Relaxed surfaces of ScAl4N5 (R3m)

Miller indices refer to the conventional cell with roughly a = 3.1 Å, c = 38.6 Å. A slab's termination, or an adsorbate's site, needn't be the most stable one. Unless it was free, the lattice is the bulk crystal's, which may come from another functional.

A (11-20) slab (28 Al, 35 N and 7 Sc atoms), relaxed in r2SCAN:
70
Lattice="5.4555 0 0 1.8185 13.0233 0 0 0 24.3492" pbc="T T F"
Sc 7.154 12.895 7.081
N 3.49 12.067 7.176
N 5.393 9.571 7.521
N 5.408 1.832 7.631
N 3.647 4.534 7.588
N 1.799 7.062 7.59
Al 3.779 10.348 7.654
Al 3.864 2.771 7.813
Al 2.032 5.3 7.775
Al 5.639 7.818 7.751
N 6.286 12.146 8.787
Sc 4.425 12.995 8.758
Al 0.915 2.649 9.048
Al 2.754 7.759 9.04
N 2.715 9.653 9.033
Al 6.358 10.287 8.967
N 2.712 2.069 9.084
N 0.913 4.56 9.07
Al 4.583 5.223 9.059
N 4.55 7.112 9.088
N 3.599 12.197 10.483
Sc 7.172 13.008 10.453
N 5.426 2.112 10.63
N 3.636 4.628 10.633
Al 1.828 5.242 10.648
N 1.829 7.152 10.629
Al 5.477 7.788 10.646
N 5.468 9.692 10.605
Al 3.643 10.312 10.603
Al 3.62 2.72 10.657
N 2.682 2.112 12.175
Al 0.873 2.721 12.175
N 0.895 4.632 12.175
Al 4.546 5.257 12.175
N 4.548 7.162 12.175
Al 2.739 7.789 12.175
N 2.737 9.697 12.175
Al 6.371 10.331 12.175
N 6.342 12.224 12.175
Sc 4.454 13.004 12.175
N 5.426 2.112 13.719
Al 3.62 2.72 13.692
N 3.636 4.628 13.716
Al 1.828 5.242 13.701
N 1.829 7.152 13.72
Al 5.477 7.788 13.703
N 5.468 9.692 13.744
Al 3.643 10.312 13.746
N 3.599 12.197 13.867
Sc 7.172 13.008 13.896
N 2.712 2.069 15.265
Al 0.915 2.649 15.301
N 0.913 4.56 15.279
Al 4.583 5.223 15.291
N 4.55 7.112 15.261
Al 2.754 7.759 15.31
N 2.715 9.653 15.317
Al 6.358 10.287 15.382
N 6.286 12.146 15.562
Sc 4.425 12.995 15.591
Al 3.864 2.771 16.536
Al 2.032 5.3 16.574
Al 5.639 7.818 16.599
N 5.408 1.832 16.719
Al 3.779 10.348 16.695
N 3.647 4.534 16.761
N 1.799 7.062 16.759
N 5.393 9.571 16.828
N 3.49 12.067 17.173
Sc 7.154 12.895 17.268

A (0 1 -1 20) slab (28 Al, 35 N and 7 Sc atoms), relaxed in r2SCAN with the first 30 atoms held:
70
Lattice="3.1497 0 0 0 22.3673 0 0 0 24.7491" pbc="T T F"
N 0 10.212 10.626
N 0 5.8 10.713
Al 1.575 6.896 10.681
N 0 1.384 10.793
Al 1.575 2.479 10.76
Sc 1.575 11.451 10.795
Al 1.575 20.43 10.84
N 0 14.914 10.946
Al 1.575 16.013 10.919
N 0 19.336 10.874
N 1.575 7.994 12.215
Al 0 0.261 12.348
N 1.575 3.583 12.301
Al 0 4.678 12.27
Sc 0 9.233 12.383
Al 0 18.212 12.428
N 1.575 21.534 12.381
N 1.575 12.697 12.534
Al 0 13.796 12.507
N 1.575 17.118 12.462
N 0 5.776 13.803
N 0 1.365 13.89
Al 1.575 2.461 13.858
Al 1.575 20.411 13.937
Sc 1.575 7.015 13.971
N 0 14.9 14.05
Al 1.575 15.994 14.016
N 0 19.316 13.969
N 0 10.479 14.123
Al 1.575 11.578 14.096
Sc 1.575 16.51 7.424
N 0 15.352 7.481
N 0 10.281 7.629
N 0 1.392 7.747
N 0 5.81 7.665
Al 1.575 6.658 7.817
Al 1.575 11.151 7.815
N 0 19.17 7.776
Al 1.575 2.241 7.899
Al 1.575 20.067 7.982
N 1.575 12.587 8.981
Sc 0 13.941 8.964
Al 0 4.668 9.143
N 1.575 8.004 9.106
Al 0 9.09 9.056
Al 0 0.226 9.202
N 1.575 3.587 9.189
N 1.575 21.476 9.215
N 1.575 17.175 9.437
Al 0 18.149 9.43
N 1.575 21.551 15.432
Al 0 0.243 15.47
N 1.575 3.415 15.517
Sc 0 4.678 15.58
N 1.575 12.741 15.638
Al 0 13.814 15.646
N 1.575 17.159 15.562
Al 0 18.233 15.575
N 1.575 8.329 15.738
Al 0 9.409 15.75
Al 1.575 20.287 16.805
Al 1.575 15.852 16.896
Al 1.575 6.968 16.991
Al 1.575 11.453 16.984
N 0 19.45 16.999
N 0 1.169 17.078
N 0 6.085 17.141
N 0 15.016 17.082
N 0 10.618 17.175
Sc 1.575 2.29 17.27

A (11-23) slab (28 Al, 35 N and 7 Sc atoms), relaxed in r2SCAN with the first 26 atoms held:
70
Lattice="5.4555 0 0 -0.9092 13.1182 0 0 0 25.5874" pbc="T T F"
N 3.637 4.211 10.879
Al 1.818 4.817 10.952
N 1.818 6.699 11.18
Al 0 7.305 11.253
N 0 9.187 11.481
Al 3.637 9.795 11.554
N 3.637 11.667 11.78
Sc 1.818 12.519 11.884
N 2.728 1.525 12.14
Al 0.909 2.139 12.215
N 0.909 4.022 12.442
Al 4.546 4.628 12.516
N 4.546 6.51 12.743
Al 2.728 7.116 12.817
N 2.728 8.998 13.044
Al 0.909 9.606 13.118
N 0.909 11.478 13.344
Sc 4.546 12.33 13.447
N 0 1.336 13.704
Al 3.637 1.95 13.778
N 3.637 3.833 14.006
Al 1.818 4.439 14.079
N 1.818 6.321 14.307
Al 0 6.927 14.38
N 0 8.809 14.608
Al 3.637 9.417 14.681
N 0.175 1.412 7.943
N 3.731 4.22 7.881
Al 4.122 2.414 7.955
Al 2.143 5.07 8.112
N 1.844 6.86 8.158
Sc 1.527 12.824 8.343
Al 0.244 7.665 8.411
N -0.066 9.432 8.446
N 3.232 11.839 8.381
Al 3.742 10.159 8.644
N 2.886 1.636 9.152
Al 1.092 2.328 9.209
N 0.996 4.246 9.341
Al 4.648 4.878 9.368
N 4.579 6.777 9.631
Al 2.777 7.441 9.669
Sc 4.327 12.892 9.794
Al 0.896 10.062 9.935
N 2.696 9.314 9.952
N 0.75 11.952 10.058
N 0.022 1.723 10.706
Al 3.7 2.298 10.737
N 3.611 11.258 15.115
Sc 1.732 12.07 15.152
N 2.705 1.073 15.26
Al 0.899 1.663 15.337
N 0.91 3.581 15.57
Al 4.581 4.218 15.641
N 4.574 6.127 15.893
Al 2.76 6.69 15.93
Al 0.945 9.215 16.136
N 2.751 8.565 16.168
Al 3.838 1.659 16.602
N 5.397 0.767 16.718
N 0.815 11.011 16.778
Al 2.023 4.137 16.937
Sc 4.337 11.887 16.945
N 3.64 3.386 17.034
Al 0.255 6.659 17.259
N 1.845 5.879 17.351
Al 3.854 9.047 17.582
N 0.124 8.435 17.716
Sc 1.35 10.317 18.548
N 3.316 10.511 18.459
